Relaxed crystal structures

Zr4Fe4Si7 (I4/mmm), relaxed in r2SCAN:
{"group": "I4/mmm", "cell": {"a": 13.122, "c": 4.996}, "sites": [["Zr", "8h", 0.3632, 0.3632, 0], ["Zr", "8i", 0.1973, 0, 0], ["Fe", "16k", 0.1478, 0.6478, 0.25], ["Si", "4e", 0, 0, 0.2489], ["Si", "8h", 0.2103, 0.2103, 0], ["Si", "8i", 0.4098, 0, 0], ["Si", "8j", 0.201, 0.5, 0]]}

Fe6CoSi (R3m), relaxed in r2SCAN:
{"group": "R3m", "cell": {"a": 3.988, "c": 19.763}, "sites": [["Si", "3a", 0, 0, 0], ["Fe", "3a", 0, 0, 0.1259], ["Fe", "3a", 0, 0, 0.2521], ["Co", "3a", 0, 0, 0.3752], ["Fe", "3a", 0, 0, 0.4994], ["Fe", "3a", 0, 0, 0.6235], ["Fe", "3a", 0, 0, 0.7472], ["Fe", "3a", 0, 0, 0.874]]}
